Relaxed structures: P63/mmc Pr(0001) on Fm-3m PtIn2(111)

4 cells of Pr(0001) on 3 of PtIn2(111), with [2-1-10] along [1-21]; the film is strained by +4.9% and +4.9% in the plane and −4.2% along its normal. The learned potential PET-MAD placed the film on the substrate, for up to three pairs of terminations. DFT then relaxed up to 6 Å on each side of the interface, with the rest of the substrate held and the rest of the film rigid, and the same atoms of each slab alone.

The interface (In24Pr16Pt12), relaxed in r2SCAN+rVV10:
52
Lattice="0 7.8221 0 -6.7742 -3.9111 0 0 0 38.4" pbc="T T F"
In -6.769 -1.303 7.611
In -4.511 2.608 7.611
In -2.253 6.519 7.611
Pt -4.511 0 8.446
Pt -6.769 3.911 8.446
Pt -2.253 3.911 8.446
In -6.769 1.305 9.372
In -2.253 1.305 9.372
In -4.511 5.216 9.372
In -6.771 -3.909 11.212
In -4.513 0.002 11.212
In -2.255 3.913 11.212
Pt -4.516 -2.607 12.128
Pt -2.258 1.304 12.128
Pt 0 5.215 12.128
In -2.258 -1.304 13.05
In -4.516 2.607 13.05
In 0 2.607 13.05
In -4.516 -2.607 14.894
In -2.258 1.304 14.894
In 0 5.215 14.894
Pt -6.742 -1.322 15.805
Pt -2.259 -1.265 15.809
Pt -4.553 2.591 15.809
In -2.258 3.91 16.585
In -6.773 -3.911 16.823
In -4.516 -0.002 16.823
In -6.666 -1.378 18.557
In -2.246 -1.179 18.56
In -4.629 2.55 18.56
Pt -2.255 3.907 19.212
Pt -4.514 -0.001 19.766
Pt -6.772 3.908 19.809
In -2.269 1.529 20.281
In -4.312 5.11 20.282
In -0.192 5.089 20.282
Pr -6.271 -1.612 22.233
Pr -2.237 -0.718 22.233
Pr -5.032 2.338 22.224
Pr -2.26 3.909 22.742
Pr -3.587 -2.002 25.35
Pr -6.684 0.184 25.366
Pr -3.239 1.785 25.355
Pr -6.76 3.885 25.367
Pr -5.653 -1.961 28.276
Pr -2.266 -0.006 28.276
Pr -5.653 1.95 28.276
Pr -2.266 3.905 28.276
Pr -4.536 0.006 30.963
Pr -1.149 1.961 30.963
Pr -4.536 3.917 30.963
Pr -1.149 5.872 30.963

The strained slab of P63/mmc Pr(0001) alone (Pr16), relaxed in r2SCAN+rVV10:
16
Lattice="0 7.8221 0 -6.7742 -3.9111 0 0 0 21.6" pbc="T T F"
Pr -5.58 -2.006 6.517
Pr -2.193 -0.05 6.517
Pr -5.58 1.906 6.517
Pr -2.193 3.861 6.517
Pr -6.709 -0.05 9.327
Pr -3.322 1.905 9.327
Pr -6.709 3.861 9.327
Pr -3.322 5.816 9.327
Pr -5.557 -1.996 12.328
Pr -2.17 -0.04 12.328
Pr -5.557 1.915 12.328
Pr -2.17 3.871 12.328
Pr -4.44 -0.029 15.014
Pr -1.053 1.927 15.014
Pr -4.44 3.882 15.014
Pr -1.053 5.838 15.014
